Relaxed structures from a DFT study of these cases:
- a Si dangling bond (backed by two Si and one O) with P in place of the Si near the interface of La-doped HfO2/SiO2 on Si(001)
- a Si dangling bond (backed by two Si and one O) near the interface of La-doped HfO2/SiO2 on Si(001)

They can include metastable forms and reference structures, such as a clean host or a free molecule. Learned potentials proposed many of the starting structures, and made any amorphous part.

A periodic cell (H3Hf29La4O128PSi121, charge -2), relaxed in r2SCAN:
286
Lattice="10.8885 0 0 0 10.8885 0 -0.2157 0.2866 38.3443" pbc="T T T"
Si 7.343 1.521 0.153
Si 4.258 4.287 0.265
Si 3.631 9.438 0.281
Si 1.685 6.999 0.443
P 7.132 7.313 0.373
Si 9.191 4.04 0.456
Si 9.962 10.035 0.514
Si 0.697 0.971 0.614
Si 5.5 2.658 1.427
Si 5.47 8.275 1.482
Si 7.946 5.663 1.624
Si 0.009 8.193 1.634
Si 2.548 0.038 1.751
Si 8.255 0.094 1.784
Si 10.755 2.837 1.792
Si 2.853 5.488 1.773
Si 4.069 1.438 2.917
Si 6.712 4.117 2.939
Si 1.35 4.186 3.042
Si 9.463 6.861 2.965
Si 4.124 6.976 3.025
Si 6.715 9.635 2.955
Si 1.28 9.538 3.132
Si 9.452 1.513 3.209
Si 2.716 2.79 4.343
Si 8.104 8.254 4.307
Si 5.39 0.112 4.357
Si 8.055 2.882 4.449
Si 5.41 5.518 4.351
Si 10.853 5.551 4.375
Si 2.718 8.242 4.435
Si 10.834 0.076 4.458
Si 4.032 4.18 5.726
Si 6.792 6.874 5.72
Si 9.439 9.592 5.742
Si 1.357 1.44 5.759
Si 6.713 1.472 5.77
Si 9.487 4.208 5.76
Si 1.328 6.883 5.767
Si 4.063 9.634 5.76
Si 2.703 0.081 7.137
Si 8.1 0.083 7.093
Si 5.37 2.836 7.129
Si 10.844 2.815 7.091
Si 2.678 5.515 7.115
Si 8.139 5.552 7.134
Si 5.418 8.239 7.088
Si 10.837 8.261 7.102
Si 9.471 1.442 8.451
Si 4.028 1.466 8.499
Si 1.312 4.164 8.471
Si 6.756 4.181 8.481
Si 4.049 6.882 8.46
Si 9.495 6.916 8.488
Si 1.316 9.608 8.485
Si 6.759 9.612 8.464
Si -0.033 0.119 9.828
Si 5.419 0.106 9.826
Si 2.643 2.803 9.85
Si 8.088 2.775 9.831
Si -0.027 5.544 9.827
Si 5.404 5.543 9.847
Si 2.683 8.223 9.838
Si 8.12 8.269 9.835
Si 9.488 4.146 11.123
Si 4.025 4.153 11.181
Si 1.341 6.855 11.239
Si 6.773 6.903 11.211
Si 4.059 9.627 11.152
Si 9.476 9.662 11.165
Si 6.724 1.448 11.271
Si 1.3 1.466 11.255
Si 8.128 5.452 12.486
Si -0.046 8.299 12.487
Si 5.415 8.303 12.538
Si 2.73 10.971 12.54
Si 8.151 0.105 12.597
Si 5.286 2.798 12.627
Si 10.792 2.862 12.588
Si 2.695 5.437 12.612
Si 9.512 6.845 13.753
Si 6.722 4.165 13.898
Si 4.075 6.895 13.854
Si 1.329 9.65 13.855
Si 9.446 1.525 13.995
Si 6.787 9.632 13.954
Si 3.925 1.433 14.093
Si 1.319 4.074 14.063
Si 0.334 0.479 15.09
Si 0.256 5.868 15.128
Si 7.956 7.927 15.089
Si 2.506 8.061 15.116
Si 5.659 5.805 15.19
Si 5.637 0.319 15.288
Si 7.787 2.631 15.318
Si 2.002 2.183 15.418
O 1.375 6.976 15.599
O 6.822 6.888 15.677
O 6.715 1.465 15.786
H 5.054 5.237 16.425
O 8.885 8.388 16.372
H -0.065 10.873 16.427
O 3.209 8.585 16.508
O 10.488 5.453 16.57
O 8.232 3.422 16.695
O 5.064 10.503 16.663
O 2.044 2.353 17.106
Si 3.817 9.786 17.381
O 2.651 10.821 17.728
Si 8.914 8.325 17.964
Si 10.53 5.644 18.148
Si 8.155 3.971 18.205
Si 1.926 1.252 18.32
O 7.249 5.31 18.379
O 7.438 7.984 18.524
O 9.433 9.75 18.477
O 9.89 7.117 18.576
O 0.379 0.828 18.651
O 9.634 4.423 18.72
O 1.117 5.61 18.808
O 4.339 9.173 18.8
O 7.536 2.81 19.128
O 5.2 6.7 19.105
Si 6.823 6.634 19.207
Si 10.319 10.683 19.463
O 2.595 1.684 19.732
Si 4.285 7.856 19.765
O 5.74 0.984 19.902
O 2.813 7.223 20.046
Si 2.059 5.78 20.109
O 3.22 4.66 20.153
Si 6.581 2.283 20.31
O 0.337 9.564 20.265
O 9.386 0.576 20.493
O 5.599 3.561 20.706
O 7.295 6.678 20.755
O 2.889 9.874 20.896
O 5.115 8.463 21.044
Hf 4.765 10.597 21.071
O 0.589 3.095 21.27
Si 4.272 4.288 21.329
O 1.068 5.66 21.419
La 9.935 7.407 21.475
Si 1.421 9.771 21.5
O 9.495 5 21.595
Hf 2.126 1.943 21.67
O 7.465 2.095 21.663
O 8.482 9.178 21.675
Si 0.052 4.412 21.991
O 4.92 5.561 22.09
O 1.088 0.295 22.249
Hf 8.377 0.279 22.164
O 3.941 0.935 22.344
Hf 6.788 8.296 22.338
O 3.454 3.41 22.403
O 1.088 8.531 22.436
O 6.327 10.403 22.367
La 7.333 4.595 22.505
O 7.818 6.799 23.167
O 9.644 0.554 23.6
O 0.011 4.149 23.576
O 2.64 6.791 23.697
O 10.211 7.412 23.765
O 5.29 8.122 23.844
O 1.965 1.982 23.939
Hf 4.487 6.357 23.934
O 5.787 2.564 24.084
Hf 4.002 1.754 24.227
Hf 1.15 7.85 24.448
O 7.564 9.114 24.35
O 6.196 5.152 24.473
Hf 0.496 0.804 24.587
O 1.355 9.894 24.949
Hf 8.642 7.473 24.987
O 4.184 10.8 25.018
Hf 5.866 9.706 25.293
Hf 10.704 4.287 25.544
O 0.78 6.034 25.465
O 8.983 5.478 25.593
O 10.381 2.158 25.76
Hf 5.99 3.668 25.795
O 4.168 5.84 25.868
O 4.211 2.675 26.192
O 2.239 7.915 26.305
O 9.835 8.476 26.253
O 7.693 2.949 26.407
O 4.788 8.652 26.587
Hf 2.765 9.859 26.575
O 1.907 0.876 26.669
O 6.665 10.869 26.68
O 1.513 3.99 26.81
Hf 2.308 5.92 26.801
O 7.412 7.408 26.829
O 6.317 5.037 27.356
Hf 5.38 6.846 27.375
Hf 9.15 1.974 27.46
O 9.865 4.092 27.558
Hf 8.302 5.459 27.57
O 9.665 10.907 27.75
Hf 3.184 1.965 27.835
Hf 8.976 8.795 28.007
O 4.053 10.876 27.954
O 3.783 5.937 28.306
O 1.077 6.122 28.424
O 1.696 9.561 28.401
Hf 6.134 0.335 28.562
O 9.248 6.819 28.682
O -0.15 2.13 28.813
Hf 0.669 4.049 28.837
O 7.599 1.783 28.962
O 5.019 2.108 29.067
O 7.402 9.61 29.066
O 2.507 3.367 29.15
Hf 0.325 11.047 29.193
O 5.75 7.227 29.305
O 8.001 4.66 29.452
O 10.317 9.151 29.492
O 2.243 0.91 29.573
Hf 1.095 7.747 29.695
O 3.16 7.99 29.837
Hf 3.217 10.023 29.984
Hf 6.683 3.288 30.171
O 5.228 10.189 30.157
Hf 4.097 6.158 30.266
O 5.078 4.419 30.538
O -0.09 4.623 30.66
Hf 6.441 8.611 30.67
O 2.177 5.689 30.866
Hf 9.072 5.872 30.854
O 8.088 7.598 30.878
O -0.175 7.138 31.047
O -0.167 0.524 31.166
La 3.561 2.344 31.192
O 1.458 9.29 31.152
O 6.08 1.992 31.669
O 1.143 2.87 31.726
Si 1.318 4.634 31.85
O 5.099 7.398 31.762
O 7.834 4.238 31.859
O 3.324 10.887 31.86
La 9.723 8.952 32.023
Si 0.024 1.761 32.202
O 9.433 2.342 32.356
O 7.216 9.553 32.478
O 2.872 4.237 32.644
O 9.212 6.529 32.927
Si 8.446 3.376 33.106
Hf 2.261 9.681 33.072
O 0.587 5.203 33.156
Si 5.993 1.938 33.303
Si 4.592 7.4 33.333
O 3.061 7.904 33.302
O 4.784 3.004 33.626
O 0.547 1.256 33.666
O 5.733 0.424 33.801
O 4.726 5.827 33.75
O 0.272 9.674 33.85
O 7.348 2.527 33.925
Si 3.923 4.408 33.878
Si 10.092 5.61 33.907
Si 6.449 9.831 33.907
O 5.459 8.541 34.1
O 9.252 4.245 34.174
O 3.037 10.586 34.622
Si 0.022 11.032 34.773
O 9.393 0.512 35.181
O 7.386 9.875 35.226
O 3.253 4.389 35.305
O 10.474 6.237 35.325
O 2.643 1.968 35.896
Si 2.589 0.355 36.018
O 0.97 10.909 36.067
O 0.872 4.072 36.214
Si 8.246 10.823 36.245
Si 2.393 3.501 36.355
Si 0.077 5.429 36.656
O 7.26 0.991 37.006
O 3.477 10.637 37.226
O 9.126 10.017 37.33
O 9.672 5.017 37.498
O 0.987 6.475 37.452
H 0.798 1.765 37.612
O 4.885 5.476 37.675
O 2.856 3.653 37.868
O 8.043 3.122 38.191
O 2.433 8.481 38.209

A periodic cell (H3Hf29La4O128PSi121, charge -2), relaxed in r2SCAN:
286
Lattice="10.8885 0 0 0 10.8885 0 -0.2157 0.2866 38.3443" pbc="T T T"
Si 7.338 1.504 0.163
P 6.514 6.682 0.276
Si 3.587 9.435 0.337
Si 9.209 3.991 0.492
Si 1.627 7.023 0.494
Si 9.957 10.057 0.532
Si 4.334 4.402 0.568
Si 0.695 0.956 0.666
Si 5.518 2.631 1.515
Si 5.339 8.232 1.568
Si 7.939 5.534 1.72
Si 10.862 8.218 1.677
Si 8.234 0.09 1.802
Si 10.725 2.792 1.839
Si 2.517 10.894 1.81
Si 2.757 5.528 1.876
Si 4.03 1.411 2.957
Si 9.415 6.88 2.997
Si 6.723 9.581 2.971
Si 1.298 4.141 3.099
Si 6.704 4.053 3.069
Si 4.062 6.963 3.157
Si 1.246 9.522 3.2
Si 9.421 1.483 3.267
Si 5.353 0.048 4.353
Si 2.684 2.759 4.392
Si 5.381 5.484 4.413
Si 10.781 5.52 4.387
Si 8.076 8.233 4.375
Si 10.8 0.052 4.498
Si 8.032 2.819 4.539
Si 2.653 8.222 4.52
Si 1.317 1.414 5.803
Si 6.667 1.401 5.805
Si 3.994 4.146 5.772
Si 9.448 4.185 5.811
Si 1.252 6.848 5.806
Si 6.755 6.848 5.771
Si 4.024 9.614 5.803
Si 9.413 9.576 5.794
Si 5.327 2.789 7.144
Si 10.813 2.793 7.122
Si 2.624 5.483 7.13
Si 5.377 8.217 7.116
Si 10.79 8.233 7.14
Si 8.061 10.933 7.13
Si 2.665 0.064 7.169
Si 8.101 5.529 7.17
Si 3.989 1.44 8.535
Si 9.431 1.419 8.471
Si 1.275 4.137 8.503
Si 6.717 4.142 8.496
Si 3.998 6.859 8.472
Si 9.453 6.891 8.528
Si 1.281 9.58 8.51
Si 6.722 9.578 8.499
Si 5.384 0.077 9.839
Si 10.821 0.101 9.833
Si 8.049 2.746 9.838
Si 5.359 5.513 9.841
Si 10.828 5.52 9.84
Si 2.643 8.194 9.847
Si 2.601 2.775 9.867
Si 8.08 8.242 9.856
Si 9.447 4.121 11.122
Si 3.984 4.132 11.183
Si 6.725 6.875 11.211
Si 4.018 9.599 11.157
Si 9.439 9.644 11.17
Si 1.257 1.445 11.27
Si 6.687 1.423 11.28
Si 1.305 6.833 11.251
Si 8.087 5.428 12.461
Si 5.372 8.278 12.524
Si 10.81 8.283 12.474
Si 2.691 10.952 12.526
Si 5.246 2.776 12.61
Si 10.753 2.844 12.574
Si 2.657 5.416 12.605
Si 8.114 10.975 12.588
Si 9.472 6.827 13.726
Si 4.037 6.873 13.849
Si 1.302 9.627 13.847
Si 6.685 4.144 13.873
Si 6.746 9.611 13.937
Si 9.408 1.51 13.981
Si 1.281 4.053 14.044
Si 3.879 1.42 14.071
Si 0.306 0.468 15.061
Si 0.219 5.856 15.092
Si 7.912 7.903 15.053
Si 2.468 8.036 15.106
Si 5.628 5.781 15.166
Si 5.598 0.31 15.254
Si 7.745 2.612 15.284
Si 1.965 2.168 15.377
O 1.333 6.957 15.601
O 6.79 6.864 15.669
O 6.675 1.45 15.774
O 8.841 8.376 16.34
H 5.027 5.206 16.401
H 10.79 10.859 16.398
O 10.433 5.44 16.536
O 3.165 8.564 16.512
O 5.016 10.5 16.638
O 8.196 3.412 16.664
O 2.015 2.349 17.079
Si 3.772 9.784 17.352
O 2.604 10.808 17.729
Si 8.88 8.319 17.925
Si 10.485 5.638 18.107
Si 8.117 3.97 18.162
Si 1.89 1.256 18.284
O 7.214 5.312 18.352
O 9.408 9.742 18.441
O 7.409 7.991 18.517
O 0.345 0.839 18.648
O 9.854 7.113 18.553
O 9.591 4.424 18.701
O 1.075 5.605 18.77
O 4.304 9.2 18.797
O 7.486 2.821 19.095
O 5.164 6.705 19.071
Si 6.789 6.635 19.174
Si 10.268 10.692 19.425
O 2.563 1.695 19.704
Si 4.247 7.857 19.723
O 5.677 1.004 19.87
O 2.77 7.237 20
O 3.171 4.67 20.127
Si 2.015 5.794 20.061
Si 6.521 2.304 20.265
O 0.266 9.584 20.276
O 9.308 0.584 20.434
O 5.553 3.593 20.67
O 7.243 6.671 20.733
O 2.811 9.914 20.887
O 5.05 8.46 21.025
Hf 4.704 10.591 21.011
O 0.572 3.118 21.256
Si 4.228 4.312 21.299
O 1.036 5.694 21.383
La 9.896 7.42 21.439
Si 1.351 9.809 21.499
Hf 2.111 1.962 21.626
O 7.397 2.112 21.624
O 9.469 5.008 21.608
O 8.424 9.176 21.636
Si 0.041 4.441 21.972
Hf 8.29 0.287 22.091
O 4.855 5.59 22.068
O 1.019 0.344 22.243
O 3.908 0.934 22.317
Hf 6.736 8.294 22.301
O 6.266 10.4 22.319
O 3.429 3.417 22.378
La 7.285 4.607 22.462
O 1.029 8.595 22.468
O 7.765 6.803 23.148
O 9.544 0.573 23.534
O 0.058 4.19 23.559
O 2.586 6.856 23.744
O 10.177 7.397 23.73
O 5.253 8.138 23.828
Hf 4.434 6.383 23.917
O 1.953 1.98 23.95
O 5.784 2.543 24.068
Hf 3.985 1.758 24.183
O 7.533 9.121 24.323
O 6.135 5.138 24.44
Hf 0.407 0.819 24.455
Hf 1.075 7.917 24.476
Hf 8.607 7.473 24.948
O 1.311 9.985 24.987
O 4.14 10.823 25.036
Hf 5.848 9.724 25.27
Hf 10.712 4.323 25.514
O 0.742 6.093 25.49
O 8.964 5.475 25.557
O 10.396 2.176 25.7
Hf 5.989 3.653 25.768
O 4.159 5.895 25.865
O 4.199 2.671 26.175
O 9.863 8.464 26.191
O 2.214 7.979 26.311
O 7.697 2.937 26.379
O 4.8 8.667 26.582
Hf 2.777 9.897 26.596
O 6.686 10.874 26.646
O 1.523 4.042 26.786
Hf 2.304 5.979 26.784
O 7.421 7.406 26.794
O 1.831 0.835 26.971
O 6.325 5.038 27.326
Hf 9.18 1.994 27.417
Hf 5.398 6.857 27.353
O 9.874 4.11 27.523
Hf 8.307 5.48 27.543
O 9.719 10.926 27.68
Hf 3.251 1.978 27.872
Hf 9.061 8.81 27.975
O 4.125 10.893 27.95
O 3.793 5.976 28.302
O 1.09 6.157 28.416
Hf 6.19 0.334 28.535
O 1.821 9.528 28.47
O 9.247 6.846 28.661
O -0.119 2.165 28.78
Hf 0.697 4.067 28.786
O 7.653 1.783 28.932
O 7.464 9.598 29.027
Hf 0.45 11.086 29.036
O 5.084 2.12 29.064
O 2.539 3.399 29.151
O 5.817 7.213 29.294
O 8.045 4.675 29.431
O 10.43 9.186 29.433
O 2.353 0.928 29.635
Hf 1.22 7.732 29.742
O 3.287 8.016 29.876
Hf 3.298 10.031 30.036
Hf 6.753 3.287 30.144
O 5.308 10.216 30.163
Hf 4.172 6.161 30.254
O 5.155 4.422 30.51
O -0.018 4.65 30.645
Hf 6.508 8.615 30.642
O 2.196 5.823 30.83
Hf 9.119 5.896 30.841
O 8.153 7.625 30.908
O -0.155 7.17 31.02
O -0.008 0.528 31.077
La 3.634 2.336 31.182
O 1.547 9.219 31.25
O 6.146 1.998 31.655
O 1.22 2.912 31.738
O 7.912 4.231 31.832
Si 1.384 4.688 31.787
O 5.174 7.406 31.762
O 3.405 10.874 31.915
La 9.834 9.025 31.952
Si 0.103 1.762 32.129
O 9.471 2.27 32.241
O 3.017 4.327 32.486
O 7.291 9.596 32.451
O 9.292 6.468 32.922
Si 8.548 3.334 33.038
O 0.735 5.251 33.143
Hf 2.34 9.684 33.128
Si 6.069 1.954 33.283
Si 4.69 7.42 33.332
O 3.159 7.914 33.379
O 0.57 1.293 33.632
O 4.855 3.027 33.611
O 5.804 0.449 33.802
Si 4.003 4.443 33.775
O 4.844 5.844 33.764
O 7.432 2.54 33.896
Si 10.204 5.563 33.876
O 0.333 9.712 33.879
Si 6.535 9.858 33.879
O 9.439 4.141 34.089
O 5.564 8.555 34.096
O 3.098 10.667 34.666
Si 0.075 11.089 34.769
O 3.202 4.421 35.135
O 9.453 0.553 35.224
O 7.458 9.896 35.209
O 10.53 6.14 35.333
Si 2.651 0.411 36.071
O 2.795 2.029 36.078
O 1.023 11.029 36.07
Si 8.289 10.84 36.249
Si 2.531 3.597 36.35
O 0.978 4.062 36.391
Si 0.096 5.402 36.708
O 7.279 0.993 37.011
O 3.488 10.619 37.28
O 9.108 9.992 37.355
O 9.676 4.978 37.525
O 0.941 6.502 37.5
H 0.855 1.783 37.692
O 3.274 4.039 37.681
O 8.007 3.128 38.204
O 2.409 8.467 38.24
O 5.149 5.819 38.258

A periodic cell (H3Hf29La4O128PSi121), relaxed in r2SCAN:
286
Lattice="10.8885 0 0 0 10.8885 0 -0.2157 0.2866 38.3443" pbc="T T T"
Si 7.334 1.505 0.136
P 6.51 6.689 0.232
Si 3.587 9.448 0.279
Si 9.204 4.005 0.456
Si 4.327 4.402 0.52
Si 1.631 7.019 0.462
Si 9.94 10.046 0.49
Si 0.678 0.967 0.602
Si 5.515 2.636 1.486
Si 5.343 8.243 1.535
Si 10.863 8.218 1.649
Si 7.933 5.549 1.692
Si 2.507 0.028 1.755
Si 8.235 0.092 1.784
Si 10.724 2.796 1.808
Si 2.764 5.529 1.854
Si 4.019 1.423 2.923
Si 6.723 9.585 2.946
Si 6.699 4.065 3.038
Si 9.413 6.887 2.97
Si 1.298 4.144 3.068
Si 4.064 6.973 3.123
Si 9.422 1.489 3.237
Si 1.246 9.542 3.158
Si 5.348 0.056 4.327
Si 2.68 2.768 4.375
Si 5.38 5.499 4.401
Si 10.781 5.524 4.367
Si 8.074 8.239 4.36
Si 10.802 0.062 4.488
Si 8.033 2.823 4.516
Si 2.646 8.239 4.493
Si 1.321 1.422 5.789
Si 6.667 1.405 5.781
Si 3.993 4.155 5.755
Si 9.451 4.186 5.791
Si 1.253 6.855 5.78
Si 6.757 6.855 5.758
Si 4.024 9.62 5.78
Si 9.414 9.58 5.777
Si 5.331 2.792 7.135
Si 10.814 2.799 7.12
Si 2.624 5.492 7.124
Si 5.378 8.225 7.111
Si 10.793 8.236 7.134
Si 8.061 10.94 7.124
Si 2.669 0.067 7.162
Si 8.105 5.53 7.163
Si 3.993 1.444 8.525
Si 9.433 1.423 8.468
Si 1.276 4.145 8.498
Si 6.72 4.144 8.49
Si 4.001 6.863 8.47
Si 9.457 6.893 8.52
Si 1.285 9.585 8.502
Si 6.721 9.587 8.494
Si 5.385 0.085 9.85
Si 10.821 0.097 9.839
Si 5.358 5.51 9.849
Si 2.609 2.784 9.871
Si 8.054 2.753 9.851
Si 10.826 5.523 9.852
Si 2.648 8.203 9.859
Si 8.082 8.244 9.861
Si 9.452 4.124 11.14
Si 3.989 4.132 11.2
Si 6.728 6.871 11.214
Si 4.025 9.604 11.17
Si 9.443 9.642 11.178
Si 1.263 1.443 11.266
Si 6.691 1.427 11.29
Si 1.306 6.836 11.258
Si 8.088 5.428 12.496
Si 5.382 8.279 12.549
Si 10.806 8.281 12.502
Si 5.252 2.781 12.644
Si 10.758 2.84 12.6
Si 2.663 5.418 12.629
Si 2.695 10.952 12.552
Si 8.123 10.973 12.609
Si 9.474 6.823 13.76
Si 6.687 4.148 13.913
Si 4.044 6.875 13.868
Si 1.291 9.635 13.865
Si 9.417 1.504 14.007
Si 6.761 9.609 13.959
Si 3.893 1.412 14.102
Si 1.285 4.054 14.071
Si 0.302 0.46 15.107
Si 0.218 5.846 15.138
Si 7.932 7.911 15.107
Si 2.475 8.049 15.124
Si 5.625 5.786 15.212
Si 5.609 0.296 15.293
Si 7.762 2.617 15.332
Si 1.972 2.167 15.432
O 1.341 6.958 15.572
O 6.789 6.874 15.672
O 6.687 1.445 15.769
H 5.019 5.219 16.444
O 8.874 8.371 16.368
H 10.786 10.849 16.438
O 3.175 8.575 16.503
O 10.461 5.436 16.574
O 8.214 3.411 16.69
O 5.041 10.472 16.653
O 2.021 2.351 17.101
Si 3.789 9.772 17.386
O 2.632 10.826 17.699
Si 8.903 8.315 17.969
Si 8.136 3.961 18.21
Si 10.514 5.629 18.159
Si 1.908 1.247 18.324
O 7.236 5.303 18.362
O 7.421 7.973 18.506
O 9.427 9.742 18.463
O 0.36 0.822 18.632
O 9.878 7.105 18.571
O 9.62 4.403 18.716
O 1.109 5.596 18.797
O 4.316 9.158 18.79
O 7.513 2.794 19.113
O 5.186 6.693 19.093
Si 6.808 6.625 19.201
Si 10.304 10.68 19.458
O 2.584 1.679 19.723
Si 4.273 7.846 19.764
O 5.729 0.968 19.897
O 2.799 7.217 20.036
O 3.213 4.655 20.149
Si 2.05 5.773 20.104
Si 6.564 2.272 20.306
O 0.33 9.568 20.257
O 9.37 0.578 20.478
O 5.587 3.552 20.695
O 7.286 6.67 20.743
O 2.881 9.879 20.883
O 5.108 8.458 21.035
Hf 4.758 10.592 21.08
O 0.583 3.095 21.243
Si 4.268 4.286 21.325
O 1.057 5.659 21.409
La 9.933 7.407 21.481
Si 1.415 9.775 21.491
O 9.484 4.998 21.563
O 8.467 9.179 21.645
Hf 2.118 1.949 21.667
O 7.453 2.088 21.654
Si 0.037 4.407 21.965
O 4.925 5.556 22.082
O 1.08 0.299 22.242
Hf 8.363 0.273 22.154
O 3.933 0.942 22.335
Hf 6.788 8.287 22.324
O 3.448 3.413 22.403
O 1.087 8.537 22.428
O 6.314 10.397 22.385
La 7.335 4.585 22.504
O 7.834 6.8 23.148
O -0.009 4.142 23.549
O 9.633 0.547 23.584
O 2.65 6.804 23.684
O 10.221 7.415 23.759
O 5.297 8.124 23.832
O 1.959 1.986 23.931
Hf 4.493 6.361 23.922
O 5.789 2.581 24.072
Hf 4.001 1.773 24.21
O 7.576 9.114 24.336
Hf 1.159 7.858 24.438
O 6.211 5.165 24.471
Hf 0.485 0.799 24.557
O 1.362 9.904 24.945
Hf 8.647 7.475 24.973
O 4.173 10.817 25.008
Hf 5.871 9.728 25.253
O 0.805 6.027 25.439
Hf 10.718 4.289 25.515
O 9 5.479 25.57
O 10.388 2.158 25.737
Hf 5.992 3.679 25.785
O 4.184 5.847 25.859
O 4.208 2.687 26.173
O 9.857 8.461 26.246
O 2.254 7.924 26.296
O 7.702 2.975 26.402
O 4.813 8.671 26.566
Hf 2.779 9.869 26.56
O 6.673 10.898 26.637
O 1.892 0.873 26.704
O 1.534 3.986 26.8
Hf 2.322 5.929 26.782
O 7.429 7.396 26.814
Hf 9.164 1.981 27.432
O 6.322 5.04 27.36
Hf 5.397 6.861 27.352
O 9.881 4.094 27.524
Hf 8.306 5.457 27.538
O 9.688 10.909 27.727
Hf 3.183 1.986 27.811
O 4.069 10.895 27.939
Hf 9.017 8.795 27.998
O 3.795 5.957 28.293
O 1.074 6.135 28.393
O 1.727 9.562 28.411
Hf 6.15 0.348 28.519
O 9.234 6.816 28.693
O -0.144 2.141 28.802
Hf 0.671 4.056 28.794
O 7.617 1.778 28.935
O 5.042 2.13 29.039
O 7.415 9.605 29.021
O 2.516 3.394 29.15
Hf 0.356 11.058 29.149
O 5.781 7.229 29.293
O 8.049 4.643 29.423
O 10.354 9.167 29.491
O 2.272 0.926 29.567
Hf 1.162 7.727 29.704
O 3.227 8.024 29.803
Hf 3.253 10.039 29.966
Hf 6.711 3.296 30.121
O 5.258 10.225 30.141
Hf 4.134 6.175 30.241
O 5.121 4.44 30.503
O -0.045 4.645 30.646
Hf 6.467 8.634 30.627
O 2.159 5.838 30.82
Hf 9.087 5.9 30.809
O 8.102 7.62 30.907
O -0.173 7.153 31.02
La 3.596 2.349 31.131
O -0.064 0.533 31.163
O 1.51 9.244 31.196
O 6.116 2.016 31.642
O 1.198 2.917 31.745
O 5.11 7.442 31.747
O 7.868 4.277 31.836
Si 1.35 4.701 31.777
O 3.359 10.898 31.857
La 9.775 8.972 31.991
Si 0.069 1.799 32.172
O 9.451 2.337 32.277
O 7.25 9.609 32.446
O 2.983 4.346 32.472
O 9.274 6.542 32.933
Si 8.498 3.39 33.047
O 0.69 5.245 33.142
Hf 2.298 9.712 33.061
Si 6.036 1.979 33.266
Si 4.634 7.45 33.315
O 3.104 7.945 33.365
O 4.824 3.051 33.603
O 0.542 1.347 33.682
Si 3.975 4.466 33.747
O 5.772 0.475 33.8
O 4.797 5.877 33.758
O 7.391 2.568 33.895
Si 10.169 5.604 33.864
O 0.312 9.742 33.873
Si 6.484 9.877 33.859
O 9.358 4.215 34.116
O 5.509 8.581 34.091
O 3.073 10.697 34.614
Si 0.062 11.103 34.771
O 3.177 4.436 35.118
O 7.417 9.905 35.197
O 9.441 0.557 35.255
O 10.533 6.174 35.325
Si 2.64 0.415 36.02
O 2.783 2.032 36.092
O 1.016 11.022 36.079
Si 8.258 10.834 36.221
Si 2.513 3.601 36.314
O 0.956 4.055 36.387
Si 0.089 5.407 36.671
O 7.259 0.991 37.012
O 3.491 10.616 37.235
O 9.055 9.975 37.351
O 9.667 5 37.509
O 0.945 6.485 37.495
H 0.803 1.814 37.632
O 3.247 4.05 37.661
O 7.998 3.134 38.201
O 5.147 5.827 38.24
O 2.414 8.466 38.23
